Relaxed structures: Pnma SrY2O4(001) on R-3c AlF3(11-20)

2 cells of SrY2O4(001) on 2 of AlF3(11-20), with [010] along [2-201]; the film is strained by +3.7% and −2.4% in the plane and −0.3% along its normal. The learned potential PET-MAD placed the film on the substrate, for up to three pairs of terminations. DFT then relaxed up to 6 Å on each side of the interface, with the rest of the substrate held and the rest of the film rigid, and the same atoms of each slab alone.

The interface (32 Al, 96 F, 64 O, 16 Sr and 32 Y atoms), relaxed in r2SCAN+rVV10:
240
Lattice="0.3954 6.9142 0 -9.9938 0 0 0 0 56" pbc="T T F"
F -6.765 2.94 6.553
F -1.768 2.94 6.553
F -8.382 0.502 6.732
F -3.385 0.502 6.732
F -7.168 5.192 7.592
F -2.171 5.192 7.592
Al -7.265 3.441 8.032
Al -2.268 3.441 8.032
Al -7.545 0.018 8.068
Al -2.548 0.018 8.068
F -7.348 1.727 8.674
F -2.352 1.727 8.674
F -8.813 3.756 8.851
F -3.816 3.756 8.851
F -5.569 6.61 8.853
F -0.572 6.61 8.853
F -6.228 3.814 9.411
F -1.231 3.814 9.411
F -8.137 6.534 9.474
F -3.14 6.534 9.474
F -9.879 1.722 9.913
F -4.882 1.722 9.913
Al -5.02 0.002 10.382
Al -0.023 0.002 10.382
Al -9.772 3.446 10.373
Al -4.775 3.446 10.373
F -4.708 5.179 10.847
F 0.289 5.179 10.847
F -6.51 0.338 11.315
F -1.513 0.338 11.315
F -8.286 3.12 11.315
F -3.289 3.12 11.315
F -9.002 0.34 11.844
F -4.005 0.34 11.844
F -5.803 3.111 11.823
F -0.806 3.111 11.823
F -7.199 5.186 12.3
F -2.202 5.186 12.3
Al -7.495 0 12.784
Al -2.498 0 12.784
Al -7.298 3.457 12.784
Al -2.301 3.457 12.784
F -7.396 1.729 13.269
F -2.4 1.729 13.269
F -8.779 3.806 13.741
F -3.782 3.806 13.741
F -5.618 6.565 13.741
F -0.621 6.565 13.741
F -6.281 3.806 14.225
F -1.284 3.806 14.225
F -8.117 6.565 14.225
F -3.12 6.565 14.225
F -4.898 1.729 14.697
F 0.099 1.729 14.697
Al -4.997 0 15.182
Al 0 0 15.182
Al -4.799 3.457 15.182
Al 0.198 3.457 15.182
F -4.7 5.186 15.666
F 0.297 5.186 15.666
F -6.479 0.349 16.138
F -1.482 0.349 16.138
F -8.314 3.108 16.138
F -3.318 3.108 16.138
F -8.977 0.349 16.623
F -3.98 0.349 16.623
F -5.816 3.108 16.623
F -0.819 3.108 16.623
F -7.199 5.186 17.095
F -2.202 5.186 17.095
Al -7.495 0 17.579
Al -2.498 0 17.579
Al -7.298 3.457 17.579
Al -2.301 3.457 17.579
F -7.396 1.729 18.064
F -2.4 1.729 18.064
F -8.779 3.806 18.536
F -3.782 3.806 18.536
F -5.618 6.565 18.536
F -0.621 6.565 18.536
F -6.281 3.806 19.02
F -1.284 3.806 19.02
F -8.117 6.565 19.02
F -3.12 6.565 19.02
F -4.898 1.729 19.492
F 0.099 1.729 19.492
Al -4.997 0 19.977
Al 0 0 19.977
Al -4.799 3.457 19.977
Al 0.198 3.457 19.977
F -4.735 5.188 20.45
F 0.291 5.184 20.472
F -1.507 0.379 20.865
F -8.304 3.116 20.895
F -6.484 0.349 20.974
F -3.289 3.241 20.973
F -3.952 0.22 21.44
F -9.007 0.371 21.415
F -0.776 3.047 21.434
F -5.829 3.137 21.435
F -7.218 5.22 21.932
F -1.951 5.174 22.063
Al -7.595 0.03 22.433
Al -2.385 0.035 22.364
Al -7.379 3.483 22.36
Al -2.172 3.435 22.453
F -2.588 1.746 22.796
F -7.443 1.763 22.843
F -0.882 0.094 23.276
F -8.833 3.84 23.312
F -3.672 3.892 23.396
F -5.675 6.642 23.374
F -6.327 3.78 23.794
F -3.002 6.524 23.82
F -8.135 6.623 23.938
F -1.241 3.436 23.983
F -4.965 1.755 24.245
Al -4.84 3.523 24.597
Al -4.479 6.911 24.592
F -9.392 1.869 24.716
Al -0.096 0.202 24.992
Al -9.56 3.655 25.042
F -0.243 5.357 25.02
F -4.876 5.242 25.135
F -1.687 0.894 25.51
F -7.983 4.233 25.643
F -4.18 3.166 26.128
F -4.429 0.289 26.203
O -9.589 0.007 26.696
O 0.032 3.363 26.769
O -6.734 1.735 27.586
Sr -2.108 3.351 27.715
Sr -1.826 6.883 27.681
Y -8.684 5.072 27.847
O -6.529 5.181 27.891
Y -8.889 1.663 27.99
Y -5.447 3.374 28.19
Y -5.249 6.865 28.196
O -3.683 5.137 28.411
O -3.887 1.649 28.508
O -0.942 1.699 29.144
O -0.683 5.196 29.099
O -8.332 3.381 29.494
O -8.13 6.907 29.522
O -5.284 3.451 30.348
O -5.487 0.011 30.358
Y -3.814 1.7 30.716
Y -0.274 3.461 30.654
Y -3.643 5.166 30.699
Y -0.07 6.907 30.662
Sr -6.995 5.18 31.021
Sr -7.173 1.721 31.125
O -2.406 3.404 31.413
O -2.21 6.829 31.435
O -9.756 1.706 31.907
O -9.538 5.145 31.895
O -4.747 1.688 32.72
O -4.549 5.145 32.72
O -7.399 3.402 33.2
O -7.201 6.859 33.2
Sr -2.137 1.696 33.498
Sr -1.939 5.153 33.498
Y -8.821 1.71 33.959
Y -5.274 3.448 33.958
Y -8.624 5.167 33.959
Y -5.076 6.905 33.958
O -0.453 0.021 34.353
O -0.256 3.478 34.353
O -3.248 3.38 35.062
O -3.051 6.837 35.062
O -5.89 1.741 35.492
O -5.693 5.198 35.492
O -8.884 1.646 36.201
O -8.687 5.103 36.201
Y -3.865 1.673 36.597
Y -0.318 3.414 36.595
Y -3.668 5.13 36.597
Y -0.12 6.872 36.595
Sr -7.002 3.425 37.057
Sr -6.804 6.882 37.057
O -1.742 1.721 37.357
O -1.545 5.178 37.357
O -4.399 3.435 37.833
O -4.202 6.892 37.833
O -9.393 3.435 38.644
O -9.196 6.892 38.644
O -6.74 1.719 39.121
O -6.542 5.176 39.121
Sr -2.005 3.429 39.423
Sr -1.808 6.886 39.423
Y -8.863 1.673 39.881
Y -5.316 3.412 39.884
Y -8.665 5.13 39.881
Y -5.119 6.869 39.884
O -3.889 1.645 40.277
O -3.691 5.102 40.277
O -0.896 1.744 40.986
O -0.698 5.201 40.986
O -8.246 3.381 41.417
O -8.048 6.838 41.417
O -5.451 0.02 42.126
O -5.253 3.477 42.126
Y -3.825 1.708 42.52
Y -0.277 3.448 42.52
Y -3.627 5.165 42.52
Y -0.079 6.905 42.52
Sr -7.135 1.697 42.98
Sr -6.937 5.154 42.98
O -2.401 3.402 43.28
O -2.203 6.859 43.28
O -9.742 1.687 43.759
O -9.544 5.144 43.759
O -4.747 1.688 44.568
O -4.549 5.145 44.568
O -7.448 3.395 45.014
O -7.25 6.852 45.014
Sr -2.22 1.688 45.406
Sr -2.022 5.145 45.406
Y -8.814 1.709 45.808
Y -5.285 3.444 45.782
Y -8.617 5.166 45.808
Y -5.087 6.901 45.782
O -0.457 0.013 46.188
O -0.26 3.47 46.188
O -3.312 3.411 46.866
O -3.114 6.869 46.866
O -6.089 1.714 47.218
O -5.891 5.171 47.218
O -8.972 1.679 48.228
O -8.774 5.136 48.228
Y -0.576 3.383 48.32
Y -0.378 6.84 48.32
Y -4.014 1.645 48.555
Y -3.817 5.102 48.555
Sr -7.033 3.416 48.709
Sr -6.835 6.873 48.709
O -1.824 1.712 48.879
O -1.626 5.169 48.879
O -4.836 3.427 49.468
O -4.638 6.884 49.468

The strained slab of Pnma SrY2O4(001) alone (64 O, 16 Sr and 32 Y atoms), relaxed in r2SCAN+rVV10:
112
Lattice="0.3954 6.9142 0 -9.9938 0 0 0 0 35.84" pbc="T T F"
O 0.166 3.426 6.706
O 0.363 6.884 6.706
O -6.834 1.712 7.281
O -6.637 5.169 7.281
Sr -2.027 3.42 7.467
Sr -1.829 6.877 7.467
Y -9.019 1.645 7.634
Y -8.822 5.102 7.634
Y -5.577 3.38 7.819
Y -5.379 6.837 7.819
O -3.985 1.681 7.926
O -3.787 5.138 7.926
O -1.083 1.712 8.939
O -0.885 5.169 8.939
O -8.333 3.407 9.31
O -8.136 6.865 9.31
O -5.48 0.008 9.95
O -5.283 3.465 9.95
Y -3.846 1.71 10.338
Y -3.649 5.167 10.339
Y -0.306 3.444 10.396
Y -0.109 6.901 10.396
Sr -7.223 1.68 10.77
Sr -7.026 5.137 10.769
O -2.476 3.396 11.108
O -2.278 6.853 11.107
O -9.808 1.688 11.626
O -9.61 5.145 11.626
O -4.762 1.688 12.385
O -4.564 5.145 12.385
O -7.414 3.402 12.866
O -7.216 6.86 12.866
Sr -2.153 1.697 13.163
Sr -1.955 5.154 13.163
Y -8.837 1.71 13.624
Y -5.289 3.448 13.624
Y -8.639 5.167 13.624
Y -5.092 6.905 13.624
O -0.469 0.021 14.019
O -0.271 3.478 14.019
O -3.264 3.38 14.728
O -3.066 6.837 14.728
O -5.906 1.742 15.158
O -5.708 5.199 15.158
O -8.9 1.646 15.867
O -8.702 5.104 15.867
Y -3.881 1.674 16.262
Y -0.333 3.415 16.261
Y -3.683 5.131 16.262
Y -0.136 6.872 16.261
Sr -7.017 3.425 16.723
Sr -6.819 6.882 16.723
O -1.758 1.721 17.023
O -1.56 5.178 17.023
O -4.415 3.435 17.499
O -4.217 6.892 17.499
O -9.409 3.435 18.31
O -9.211 6.892 18.31
O -6.755 1.72 18.787
O -6.558 5.177 18.787
Sr -2.021 3.429 19.088
Sr -1.823 6.886 19.088
Y -8.878 1.673 19.547
Y -5.332 3.412 19.549
Y -8.68 5.131 19.547
Y -5.134 6.869 19.549
O -3.905 1.645 19.943
O -3.707 5.103 19.943
O -0.911 1.744 20.651
O -0.714 5.201 20.651
O -8.261 3.381 21.082
O -8.063 6.838 21.082
O -5.466 0.02 21.792
O -5.269 3.477 21.792
Y -3.84 1.708 22.186
Y -0.292 3.448 22.186
Y -3.643 5.165 22.186
Y -0.094 6.905 22.186
Sr -7.15 1.697 22.646
Sr -6.952 5.154 22.646
O -2.416 3.402 22.946
O -2.219 6.859 22.946
O -9.757 1.688 23.424
O -9.56 5.145 23.424
O -4.762 1.688 24.234
O -4.564 5.145 24.234
O -7.463 3.395 24.68
O -7.265 6.853 24.68
Sr -2.235 1.688 25.072
Sr -2.038 5.145 25.072
Y -5.3 3.445 25.448
Y -5.103 6.902 25.448
Y -8.83 1.709 25.474
Y -8.632 5.166 25.474
O -0.473 0.013 25.853
O -0.275 3.47 25.853
O -3.328 3.412 26.532
O -3.13 6.869 26.532
O -6.104 1.714 26.884
O -5.907 5.171 26.884
O -8.987 1.679 27.893
O -8.79 5.136 27.893
Y -0.591 3.384 27.986
Y -0.393 6.841 27.986
Y -4.03 1.645 28.221
Y -3.832 5.102 28.221
Sr -7.048 3.417 28.375
Sr -6.851 6.874 28.375
O -1.839 1.713 28.545
O -1.642 5.17 28.545
O -4.851 3.427 29.134
O -4.654 6.884 29.134
